Relaxed crystal structures

TaVO5 (Cc), relaxed in r2SCAN+U:
{"group": "Cc", "cell": {"a": 12.343, "b": 4.769, "c": 5.498, "beta": 104.41}, "sites": [["V", "4a", 0.14, 0.2409, 0.24], ["Ta", "4a", 0.858, 0.7548, 0.7376], ["O", "4a", 0.0029, 0.1128, 0.255], ["O", "4a", 0.1066, 0.4381, 0.9933], ["O", "4a", 0.8868, 0.5666, 0.0415], ["O", "4a", 0.2864, 0.4215, 0.3763], ["O", "4a", 0.6963, 0.5575, 0.637]]}

TaV3O10 (P1), relaxed in r2SCAN+U:
{"group": "P1", "cell": {"a": 6.59, "b": 6.504, "c": 5.374, "alpha": 102.48, "beta": 102.96, "gamma": 42.23}, "sites": [["Ta", "1a", 0.103, 0.613, 0.742], ["V", "1a", 0.9221, 0.377, 0.2475], ["V", "1a", 0.4024, 0.8848, 0.75], ["V", "1a", 0.6335, 0.1106, 0.2476], ["O", "1a", 0.8991, 0.101, 0.2608], ["O", "1a", 0.1333, 0.882, 0.7578], ["O", "1a", 0.6818, 0.5396, 0.9932], ["O", "1a", 0.5619, 0.6605, 0.4972], ["O", "1a", 0.3546, 0.4249, 0.0408], ["O", "1a", 0.4745, 0.3082, 0.5206], ["O", "1a", 0.8785, 0.7095, 0.3715], ["O", "1a", 0.7257, 0.8613, 0.8829], ["O", "1a", 0.152, 0.2534, 0.6358], ["O", "1a", 0.2648, 0.1295, 0.1392]]}

TiV2O7 (C2/c), relaxed in r2SCAN+U:
{"group": "C2/c", "cell": {"a": 16.322, "b": 4.69, "c": 5.395, "beta": 91.06}, "sites": [["Ti", "4d", 0.25, 0.25, 0.5], ["V", "8f", 0.0994, 0.2466, 0.8437], ["O", "4e", 0, 0.1205, 0.75], ["O", "8f", 0.076, 0.4388, 0.0822], ["O", "8f", 0.1437, 0.0597, 0.4858], ["O", "8f", 0.2072, 0.4216, 0.7993]]}

GeV2O7 (C2/c), relaxed in r2SCAN+U:
{"group": "C2/c", "cell": {"a": 16.176, "b": 4.608, "c": 5.281, "beta": 90.54}, "sites": [["Ge", "4d", 0.25, 0.25, 0.5], ["V", "8f", 0.1001, 0.2413, 0.8415], ["O", "4e", 0, 0.1102, 0.75], ["O", "8f", 0.0762, 0.4371, 0.0854], ["O", "8f", 0.1461, 0.0708, 0.4925], ["O", "8f", 0.2092, 0.4212, 0.7975]]}

NbVO5 (C2), relaxed in r2SCAN+U:
{"group": "C2", "cell": {"a": 12.431, "b": 4.779, "c": 5.432, "beta": 103.42}, "sites": [["V", "4c", 0.1357, 0.24, 0.9953], ["Nb", "4c", 0.1427, 0.761, 0.4996], ["O", "2a", 0, 0.1138, 0], ["O", "2b", 0, 0.9007, 0.5], ["O", "4c", 0.1074, 0.4384, 0.7409], ["O", "4c", 0.113, 0.5434, 0.2244], ["O", "4c", 0.2997, 0.4494, 0.1106], ["O", "4c", 0.2949, 0.5776, 0.6332]]}

TaV3O10 (Pc), relaxed in r2SCAN+U:
{"group": "Pc", "cell": {"a": 12.083, "b": 4.71, "c": 5.439, "beta": 104.29}, "sites": [["Ta", "2a", 0.855, 0.7567, 0.738], ["V", "2a", 0.1429, 0.2398, 0.2405], ["V", "2a", 0.352, 0.259, 0.7653], ["V", "2a", 0.6293, 0.7419, 0.2427], ["O", "2a", 0.0033, 0.1089, 0.2548], ["O", "2a", 0.4885, 0.6201, 0.254], ["O", "2a", 0.1072, 0.4363, 0.9891], ["O", "2a", 0.3827, 0.0628, 0.0191], ["O", "2a", 0.2897, 0.4339, 0.3714], ["O", "2a", 0.2011, 0.0643, 0.6327], ["O", "2a", 0.5978, 0.9383, 0.9901], ["O", "2a", 0.8844, 0.5729, 0.0491], ["O", "2a", 0.7811, 0.9186, 0.3766], ["O", "2a", 0.688, 0.561, 0.6418]]}

NbV3O10 (Pc), relaxed in r2SCAN+U:
{"group": "Pc", "cell": {"a": 12.094, "b": 4.715, "c": 5.442, "beta": 104.4}, "sites": [["Nb", "2a", 0.855, 0.7623, 0.745], ["V", "2a", 0.1425, 0.2408, 0.235], ["V", "2a", 0.3511, 0.2586, 0.7602], ["V", "2a", 0.6287, 0.7412, 0.2393], ["O", "2a", 0.0017, 0.1095, 0.2504], ["O", "2a", 0.4863, 0.6202, 0.2506], ["O", "2a", 0.1051, 0.4356, 0.9831], ["O", "2a", 0.3807, 0.0619, 0.0142], ["O", "2a", 0.2875, 0.4337, 0.3663], ["O", "2a", 0.199, 0.0635, 0.6271], ["O", "2a", 0.5962, 0.9376, 0.987], ["O", "2a", 0.8826, 0.5704, 0.045], ["O", "2a", 0.779, 0.9166, 0.3724], ["O", "2a", 0.6857, 0.5604, 0.6381]]}

NbV3O10 (P4), relaxed in r2SCAN+U:
{"group": "P4", "cell": {"a": 6.51, "c": 4.216}, "sites": [["Nb", "1a", 0, 0, 0.315], ["V", "1b", 0.5, 0.5, 0.6824], ["V", "2c", 0, 0.5, -0.0135], ["O", "1a", 0, 0, 0.7317], ["O", "1b", 0.5, 0.5, 0.3073], ["O", "4d", 0.7046, 0.0441, 0.2276], ["O", "4d", 0.7813, 0.46, 0.7691]]}

NbV3O10 (P21), relaxed in r2SCAN+U:
{"group": "P2_1", "cell": {"a": 11.572, "b": 5.482, "c": 6.799, "beta": 90.38}, "sites": [["Nb", "2a", 0.0617, 0.245, 0.1555], ["V", "2a", 0.5547, 0.1943, 0.3397], ["V", "2a", 0.3526, 0.2457, 0.9744], ["V", "2a", 0.8359, 0.232, 0.5298], ["O", "2a", -0.0155, 0.0341, 0.976], ["O", "2a", 0.5097, -0.0167, 0.4873], ["O", "2a", 0.2051, 0.2248, 0.0044], ["O", "2a", 0.6934, 0.2714, 0.459], ["O", "2a", 0.4174, 0.2434, 0.2027], ["O", "2a", 0.9249, 0.246, 0.3289], ["O", "2a", 0.1465, 0.4573, 0.3608], ["O", "2a", 0.1248, -0.0449, 0.3127], ["O", "2a", 0.601, 0.5197, 0.1573], ["O", "2a", 0.618, 0.0236, 0.1484]]}

NbV3O10 (P4/n), relaxed in r2SCAN+U:
{"group": "P4/n", "origin": 2, "cell": {"a": 6.506, "c": 8.443}, "sites": [["Nb", "2c", 0.25, 0.25, 0.4129], ["V", "2c", 0.25, 0.25, 0.9058], ["V", "4f", 0.25, 0.75, 0.241], ["O", "2c", 0.25, 0.25, 0.6183], ["O", "2c", 0.25, 0.25, 0.0949], ["O", "8g", 0.9567, 0.2936, 0.3602], ["O", "8g", 0.0334, 0.7103, 0.1307]]}
